Relaxed structures from a DFT study of Th at the coincidence interface of Ir(111) with Si-terminated 3C-SiC(111)

They can include metastable forms and reference structures, such as a clean host or a free molecule. Learned potentials proposed many of the starting structures, and made any amorphous part.

A slab (C36Ir71Si36Th, net moment 8.7 μB), relaxed in r2SCAN with the first 30 atoms held:
144
Lattice="8.1561 4.7089 0 -8.1561 4.7089 0 0 0 34.1" pbc="T T F"
Si -2.704 1.57 14.015
Si -0.006 3.127 14.015
Si -2.704 4.686 14.015
Si 2.734 4.686 14.015
Si -5.423 6.279 14.015
Si 0.014 6.279 14.015
Si -2.725 7.836 14.015
Si 2.713 7.836 14.015
Si 0.015 9.395 14.015
C -1.805 3.128 14.529
C 3.633 3.128 14.529
C 0.914 7.837 14.529
C 0.914 1.558 14.646
C -4.523 4.697 14.616
C 0.914 4.697 14.616
C 6.351 4.697 14.616
C -1.805 6.267 14.646
C 3.633 6.267 14.646
Ir -0.451 0.755 16.574
Ir -4.536 3.142 16.574
Ir -1.805 3.128 16.617
Ir 0.901 3.142 16.574
Ir 3.633 3.128 16.617
Ir -5.864 5.487 16.574
Ir -3.17 5.464 16.574
Ir -0.426 5.486 16.574
Ir 2.267 5.464 16.574
Ir 5.011 5.486 16.574
Ir 0.914 7.837 16.617
Ir -1.818 7.851 16.574
Si 0.008 3.128 6.496
Si -2.711 4.698 6.496
Si 2.726 4.698 6.496
Si -5.43 6.267 6.496
Si 0.007 6.267 6.496
Si 5.445 6.267 6.496
Si -2.71 7.837 6.496
Si 2.727 7.837 6.496
Si 0.007 9.407 6.496
C 0.914 1.558 7.087
C -1.805 3.128 7.083
C 3.632 3.128 7.083
C -4.523 4.698 7.087
C 0.914 4.698 7.087
C 6.351 4.698 7.087
C -1.805 6.267 7.087
C 3.632 6.267 7.087
C 0.914 7.837 7.083
Si 0.914 1.558 8.994
Si -1.805 3.128 8.99
Si 3.632 3.128 8.99
Si -4.524 4.698 8.994
Si 0.914 4.698 8.994
Si 6.351 4.698 8.994
Si -1.805 6.267 8.994
Si 3.632 6.267 8.994
Si 0.914 7.837 8.99
C -0.9 1.561 9.598
C -3.615 3.128 9.598
C 1.823 3.128 9.598
C -6.337 4.695 9.598
C -0.9 4.695 9.598
C 4.538 4.695 9.598
C -3.619 6.269 9.598
C 1.818 6.269 9.598
C -0.896 7.837 9.598
Si -0.9 1.56 11.5
Si -3.615 3.128 11.5
Si 1.822 3.128 11.5
Si -6.337 4.696 11.5
Si -0.899 4.696 11.5
Si 4.538 4.696 11.5
Si -3.619 6.269 11.5
Si 1.819 6.269 11.5
Si -0.897 7.837 11.5
C 0.018 3.127 12.104
C -8.152 4.707 12.104
C -2.715 4.707 12.104
C 2.722 4.707 12.104
C -5.436 6.259 12.104
C 0.001 6.259 12.104
C 5.439 6.259 12.104
C -2.701 7.836 12.104
C 2.737 7.836 12.104
Ir -4.524 4.695 18.729
Ir 0.91 4.698 18.729
Ir 6.346 4.694 18.73
Ir -3.173 2.333 18.79
Ir -0.433 2.337 18.79
Ir 2.261 2.332 18.788
Ir -7.249 4.711 18.789
Ir -1.81 4.708 18.791
Ir 3.625 4.708 18.791
Ir -3.155 7.046 18.791
Ir -0.455 7.044 18.79
Ir 2.283 7.049 18.791
Ir -1.803 1.555 20.983
Ir 0.913 1.558 21.026
Ir -5.882 3.916 20.983
Ir -3.161 3.91 20.99
Ir -0.442 3.912 20.983
Ir 2.269 3.912 20.983
Ir 4.989 3.911 20.989
Ir -4.527 6.264 20.983
Ir -1.806 6.266 21.011
Ir 0.913 6.271 20.99
Ir 3.631 6.266 21.011
Ir -0.447 8.625 20.984
Ir -0.443 0.777 23.233
Ir -4.531 3.13 23.216
Ir -1.809 3.13 23.213
Ir 0.916 3.123 23.234
Ir 3.637 3.13 23.212
Ir -5.888 5.483 23.233
Ir -3.172 5.491 23.216
Ir -0.449 5.471 23.216
Ir 2.275 5.474 23.216
Ir 4.998 5.489 23.216
Ir -1.793 7.839 23.216
Ir 0.914 7.833 23.213
Ir -3.166 2.357 25.412
Ir -4.545 4.709 25.431
Ir -1.819 4.692 25.41
Ir 0.913 4.673 25.431
Ir 3.645 4.691 25.41
Ir 6.372 4.709 25.432
Ir -0.434 7.043 25.411
Ir 2.262 7.043 25.411
Ir -3.164 7.066 25.41
Ir -0.43 2.334 25.485
Ir 2.259 2.335 25.482
Ir -7.242 4.716 25.485
Ir -1.859 1.525 27.599
Ir -5.826 3.882 27.598
Ir -3.149 3.905 27.593
Ir 4.978 3.904 27.593
Ir -0.442 3.976 27.599
Ir 2.272 3.976 27.599
Ir -4.471 6.235 27.6
Ir -1.804 6.268 27.617
Ir 0.913 6.284 27.594
Ir 3.634 6.267 27.617
Ir -0.501 8.593 27.6
Th 0.916 1.56 28.521

A slab (C36Ir72Si36Th, net moment 4.8 μB), relaxed in r2SCAN with the first 30 atoms held:
145
Lattice="8.1561 4.7089 0 -8.1561 4.7089 0 0 0 34.1" pbc="T T F"
Si -2.704 1.57 14.015
Si -0.006 3.127 14.015
Si -2.704 4.686 14.015
Si 2.734 4.686 14.015
Si -5.423 6.279 14.015
Si 0.014 6.279 14.015
Si -2.725 7.836 14.015
Si 2.713 7.836 14.015
Si 0.015 9.395 14.015
C -1.805 3.128 14.529
C 3.633 3.128 14.529
C 0.914 7.837 14.529
C 0.914 1.558 14.646
C -4.523 4.697 14.616
C 0.914 4.697 14.616
C 6.351 4.697 14.616
C -1.805 6.267 14.646
C 3.633 6.267 14.646
Ir -0.451 0.755 16.574
Ir -4.536 3.142 16.574
Ir -1.805 3.128 16.617
Ir 0.901 3.142 16.574
Ir 3.633 3.128 16.617
Ir -5.864 5.487 16.574
Ir -3.17 5.464 16.574
Ir -0.426 5.486 16.574
Ir 2.267 5.464 16.574
Ir 5.011 5.486 16.574
Ir 0.914 7.837 16.617
Ir -1.818 7.851 16.574
Th -1.592 2.76 4.403
Si -0.076 0.134 6.33
Si -2.69 4.662 6.388
Si 0.098 3.14 6.529
Si 2.721 4.706 6.525
Si 5.39 6.195 6.529
Si -5.433 6.259 6.532
Si 0.003 6.273 6.495
Si -2.702 7.836 6.532
Si 2.723 7.844 6.495
C 0.883 7.891 6.984
C 0.945 1.569 7.147
C -1.781 3.086 7.088
C 3.633 3.127 7.083
C -4.504 4.689 7.066
C 0.928 4.73 7.123
C 6.326 4.676 7.146
C -1.807 6.246 7.067
C 3.598 6.271 7.123
Si 0.901 7.859 8.94
Si 0.923 1.556 9.014
Si -1.794 3.11 8.969
Si 3.631 3.131 9.001
Si -4.513 4.692 8.98
Si 0.917 4.71 9.016
Si 6.349 4.688 9.013
Si -1.805 6.256 8.98
Si 3.62 6.271 9.017
C -0.896 1.552 9.612
C -3.606 3.127 9.596
C 1.825 3.136 9.616
C -6.329 4.69 9.593
C -0.903 4.687 9.596
C 4.53 4.697 9.616
C -3.618 6.267 9.593
C 1.806 6.29 9.599
C -0.896 7.827 9.593
Si -0.899 1.558 11.502
Si -3.612 3.129 11.497
Si 1.823 3.132 11.507
Si -6.334 4.69 11.494
Si -0.902 4.693 11.497
Si 4.534 4.697 11.507
Si -3.618 6.268 11.496
Si 1.813 6.279 11.5
Si -0.893 7.832 11.494
C -5.416 3.128 12.108
C 0.018 3.126 12.11
C -2.715 4.708 12.107
C 2.718 4.714 12.111
C -5.436 6.258 12.105
C -0.001 6.256 12.108
C 5.439 6.259 12.11
C -2.7 7.835 12.105
C 0.006 9.413 12.106
Ir -4.527 4.696 18.727
Ir 0.911 4.696 18.727
Ir 6.348 4.696 18.726
Ir -3.175 2.334 18.791
Ir -0.435 2.338 18.792
Ir 2.263 2.334 18.791
Ir -7.249 4.71 18.791
Ir -1.811 4.71 18.791
Ir 3.626 4.71 18.791
Ir -3.153 7.047 18.792
Ir -0.456 7.043 18.791
Ir 2.284 7.047 18.792
Ir -1.806 1.558 20.984
Ir 0.913 1.559 21.019
Ir -5.881 3.914 20.983
Ir -3.166 3.914 20.984
Ir -0.444 3.914 20.983
Ir 2.272 3.915 20.984
Ir 4.994 3.914 20.983
Ir -4.524 6.267 20.985
Ir -1.805 6.268 21.019
Ir 0.913 6.267 20.984
Ir 3.632 6.268 21.018
Ir -0.447 8.623 20.985
Ir -0.448 0.775 23.223
Ir -4.522 3.129 23.223
Ir -1.806 3.129 23.226
Ir 0.915 3.129 23.223
Ir 3.632 3.129 23.226
Ir -5.884 5.482 23.223
Ir -3.167 5.484 23.223
Ir -0.447 5.482 23.223
Ir 2.27 5.484 23.223
Ir 4.991 5.482 23.223
Ir -1.804 7.838 23.223
Ir 0.913 7.838 23.226
Ir -3.164 2.344 25.433
Ir -0.446 2.345 25.433
Ir 2.273 2.345 25.433
Ir -7.243 4.699 25.433
Ir -4.524 4.699 25.427
Ir -1.806 4.699 25.433
Ir 0.913 4.699 25.427
Ir 3.632 4.699 25.433
Ir 6.35 4.699 25.427
Ir -3.165 7.054 25.433
Ir -0.446 7.054 25.433
Ir 2.272 7.054 25.433
Ir -1.806 1.559 27.603
Ir 0.914 1.56 27.603
Ir -5.882 3.914 27.602
Ir -3.165 3.915 27.602
Ir -0.445 3.915 27.602
Ir 2.273 3.915 27.602
Ir 4.993 3.914 27.602
Ir -4.525 6.268 27.602
Ir -1.805 6.269 27.603
Ir 0.912 6.268 27.603
Ir 3.632 6.269 27.603
Ir -0.446 8.624 27.602

A slab (C36Ir72Si36Th, net moment 4.8 μB), relaxed in r2SCAN with the first 30 atoms held:
145
Lattice="8.1561 4.7089 0 -8.1561 4.7089 0 0 0 34.1" pbc="T T F"
Si -2.704 1.57 14.015
Si -0.006 3.127 14.015
Si -2.704 4.686 14.015
Si 2.734 4.686 14.015
Si -5.423 6.279 14.015
Si 0.014 6.279 14.015
Si -2.725 7.836 14.015
Si 2.713 7.836 14.015
Si 0.015 9.395 14.015
C -1.805 3.128 14.529
C 3.633 3.128 14.529
C 0.914 7.837 14.529
C 0.914 1.558 14.646
C -4.523 4.697 14.616
C 0.914 4.697 14.616
C 6.351 4.697 14.616
C -1.805 6.267 14.646
C 3.633 6.267 14.646
Ir -0.451 0.755 16.574
Ir -4.536 3.142 16.574
Ir -1.805 3.128 16.617
Ir 0.901 3.142 16.574
Ir 3.633 3.128 16.617
Ir -5.864 5.487 16.574
Ir -3.17 5.464 16.574
Ir -0.426 5.486 16.574
Ir 2.267 5.464 16.574
Ir 5.011 5.486 16.574
Ir 0.914 7.837 16.617
Ir -1.818 7.851 16.574
Th -4.31 5.067 4.401
Si -2.793 7.693 6.329
Si -5.408 3.165 6.388
Si 2.671 1.629 6.53
Si 0.004 3.12 6.525
Si -2.622 4.686 6.53
Si 2.735 4.7 6.532
Si 0.004 6.275 6.532
Si 5.44 6.26 6.494
Si 0.004 9.4 6.495
C 6.32 4.644 6.988
C 0.879 1.554 7.123
C -1.791 3.096 7.119
C 3.608 3.15 7.142
C -4.499 4.739 7.092
C 0.914 4.698 7.087
C -1.774 6.257 7.147
C 3.63 6.289 7.067
C 0.933 7.846 7.063
Si 6.339 4.676 8.944
Si 0.902 1.555 9.017
Si -1.802 3.116 9.012
Si 3.63 3.137 9.008
Si -4.513 4.716 8.973
Si 0.912 4.694 9.005
Si -1.795 6.27 9.013
Si 3.632 6.279 8.98
Si 0.924 7.842 8.976
C -0.912 1.54 9.599
C -3.617 3.137 9.596
C 1.816 3.126 9.616
C -6.328 4.697 9.596
C -0.898 4.687 9.616
C 4.538 4.705 9.592
C -3.614 6.278 9.611
C 1.82 6.272 9.593
C -0.887 7.843 9.593
Si -0.906 1.55 11.499
Si -3.618 3.131 11.497
Si 1.818 3.127 11.507
Si -6.333 4.695 11.497
Si -0.898 4.692 11.507
Si 4.542 4.701 11.494
Si -3.617 6.271 11.502
Si 1.82 6.27 11.496
Si -0.895 7.843 11.494
C 0.014 3.12 12.111
C -8.149 4.706 12.108
C -2.716 4.708 12.11
C 2.723 4.708 12.105
C -5.436 6.258 12.11
C 0.002 6.26 12.105
C 5.436 6.261 12.108
C -2.699 7.839 12.106
C 2.737 7.835 12.107
Ir -4.526 4.696 18.726
Ir 0.911 4.696 18.726
Ir 6.348 4.696 18.727
Ir -3.174 2.333 18.791
Ir -0.434 2.338 18.792
Ir 2.263 2.333 18.791
Ir -7.248 4.71 18.791
Ir -1.811 4.71 18.791
Ir 3.626 4.71 18.791
Ir -3.153 7.046 18.792
Ir -0.455 7.042 18.791
Ir 2.284 7.046 18.792
Ir -1.805 1.557 20.984
Ir 0.914 1.557 21.019
Ir -5.88 3.913 20.983
Ir -3.164 3.913 20.985
Ir -0.443 3.913 20.984
Ir 2.273 3.913 20.985
Ir 4.995 3.913 20.983
Ir -4.523 6.266 20.984
Ir -1.805 6.266 21.019
Ir 0.914 6.266 20.984
Ir 3.633 6.266 21.019
Ir -0.446 8.622 20.985
Ir -0.447 0.773 23.223
Ir -4.521 3.127 23.223
Ir -1.804 3.127 23.227
Ir 0.917 3.127 23.223
Ir 3.633 3.127 23.226
Ir -5.883 5.48 23.223
Ir -3.165 5.482 23.223
Ir -0.445 5.48 23.223
Ir 2.272 5.482 23.223
Ir 4.992 5.48 23.223
Ir -1.802 7.836 23.223
Ir 0.914 7.836 23.227
Ir -3.163 2.342 25.433
Ir -0.444 2.343 25.433
Ir 2.275 2.342 25.433
Ir -7.241 4.696 25.433
Ir -4.523 4.697 25.428
Ir -1.804 4.697 25.433
Ir 0.915 4.697 25.428
Ir 3.633 4.696 25.433
Ir 6.352 4.697 25.428
Ir -3.163 7.051 25.433
Ir -0.444 7.051 25.433
Ir 2.274 7.051 25.433
Ir -1.804 1.557 27.603
Ir 0.915 1.558 27.603
Ir -5.88 3.912 27.602
Ir -3.163 3.913 27.602
Ir -0.443 3.912 27.602
Ir 2.274 3.913 27.602
Ir 4.995 3.912 27.602
Ir -4.523 6.266 27.603
Ir -1.803 6.267 27.603
Ir 0.914 6.266 27.603
Ir 3.634 6.267 27.603
Ir -0.444 8.622 27.602

A slab (C36Ir72Si36Th, net moment 5.2 μB), relaxed in r2SCAN with the first 30 atoms held:
145
Lattice="8.1561 4.7089 0 -8.1561 4.7089 0 0 0 34.1" pbc="T T F"
Si -2.704 1.57 14.015
Si -0.006 3.127 14.015
Si -2.704 4.686 14.015
Si 2.734 4.686 14.015
Si -5.423 6.279 14.015
Si 0.014 6.279 14.015
Si -2.725 7.836 14.015
Si 2.713 7.836 14.015
Si 0.015 9.395 14.015
C -1.805 3.128 14.529
C 3.633 3.128 14.529
C 0.914 7.837 14.529
C 0.914 1.558 14.646
C -4.523 4.697 14.616
C 0.914 4.697 14.616
C 6.351 4.697 14.616
C -1.805 6.267 14.646
C 3.633 6.267 14.646
Ir -0.451 0.755 16.574
Ir -4.536 3.142 16.574
Ir -1.805 3.128 16.617
Ir 0.901 3.142 16.574
Ir 3.633 3.128 16.617
Ir -5.864 5.487 16.574
Ir -3.17 5.464 16.574
Ir -0.426 5.486 16.574
Ir 2.267 5.464 16.574
Ir 5.011 5.486 16.574
Ir 0.914 7.837 16.617
Ir -1.818 7.851 16.574
Th -0.906 1.56 4.408
Si 0.03 3.164 6.481
Si -2.701 4.68 6.5
Si 2.723 4.703 6.487
Si -5.45 6.267 6.501
Si 0.013 6.267 6.487
Si 5.4 6.267 6.483
Si 2.724 7.832 6.487
Si -2.7 7.855 6.5
Si 0.029 9.372 6.48
C 0.915 1.558 7.113
C -1.805 3.128 7.108
C 3.632 3.129 7.062
C -4.524 4.696 7.066
C 0.922 4.712 7.09
C 6.351 4.698 7.112
C -1.804 6.267 7.066
C 3.615 6.267 7.092
C 0.922 7.823 7.087
Si 0.908 1.558 8.998
Si -1.801 3.122 8.993
Si 3.632 3.129 8.983
Si -4.524 4.696 8.987
Si 0.915 4.7 8.998
Si 6.355 4.703 8.997
Si -1.803 6.267 8.987
Si 3.629 6.267 8.999
Si 0.915 7.834 8.994
C -0.9 1.56 9.611
C -3.615 3.128 9.596
C 1.823 3.129 9.597
C -6.336 4.694 9.596
C -0.9 4.696 9.596
C 4.537 4.695 9.596
C -3.619 6.269 9.588
C 1.818 6.269 9.603
C -0.896 7.837 9.596
Si -0.9 1.56 11.505
Si -3.616 3.128 11.499
Si 1.823 3.129 11.499
Si -6.336 4.695 11.499
Si -0.899 4.697 11.499
Si 4.537 4.696 11.499
Si -3.619 6.269 11.495
Si 1.819 6.269 11.503
Si -0.897 7.836 11.499
C 0.018 3.128 12.105
C -8.152 4.706 12.105
C -2.716 4.708 12.102
C 2.722 4.707 12.105
C -5.435 6.259 12.102
C 0.001 6.259 12.105
C 5.438 6.259 12.105
C -2.701 7.835 12.102
C 2.736 7.836 12.105
Ir -4.526 4.694 18.726
Ir 0.912 4.694 18.726
Ir 6.349 4.694 18.726
Ir -3.173 2.331 18.791
Ir -0.433 2.336 18.792
Ir 2.264 2.332 18.791
Ir -7.248 4.708 18.792
Ir -1.81 4.708 18.792
Ir 3.627 4.708 18.792
Ir -3.152 7.045 18.792
Ir -0.454 7.04 18.791
Ir 2.286 7.045 18.792
Ir -1.803 1.554 20.985
Ir 0.916 1.555 21.019
Ir -5.878 3.91 20.984
Ir -3.163 3.91 20.985
Ir -0.441 3.911 20.984
Ir 2.275 3.911 20.985
Ir 4.996 3.91 20.984
Ir -4.522 6.263 20.985
Ir -1.803 6.264 21.019
Ir 0.916 6.263 20.985
Ir 3.635 6.263 21.019
Ir -0.444 8.619 20.985
Ir -0.444 0.769 23.224
Ir -4.518 3.123 23.224
Ir -1.801 3.123 23.227
Ir 0.919 3.124 23.224
Ir 3.636 3.123 23.227
Ir -5.88 5.476 23.223
Ir -3.163 5.479 23.224
Ir -0.442 5.476 23.223
Ir 2.275 5.479 23.224
Ir 4.995 5.476 23.223
Ir -1.799 7.833 23.224
Ir 0.917 7.832 23.227
Ir -3.159 2.338 25.433
Ir -0.441 2.338 25.433
Ir 2.278 2.338 25.433
Ir -7.238 4.692 25.433
Ir -4.519 4.692 25.428
Ir -1.801 4.692 25.434
Ir 0.918 4.692 25.428
Ir 3.637 4.692 25.434
Ir 6.356 4.692 25.428
Ir -3.16 7.047 25.434
Ir -0.441 7.046 25.433
Ir 2.277 7.047 25.433
Ir -1.801 1.552 27.602
Ir 0.919 1.553 27.604
Ir -5.877 3.907 27.602
Ir -3.16 3.908 27.603
Ir -0.439 3.907 27.603
Ir 2.278 3.908 27.603
Ir 4.998 3.907 27.602
Ir -4.52 6.261 27.604
Ir -1.8 6.262 27.604
Ir 0.918 6.261 27.603
Ir 3.637 6.262 27.604
Ir -0.441 8.617 27.603
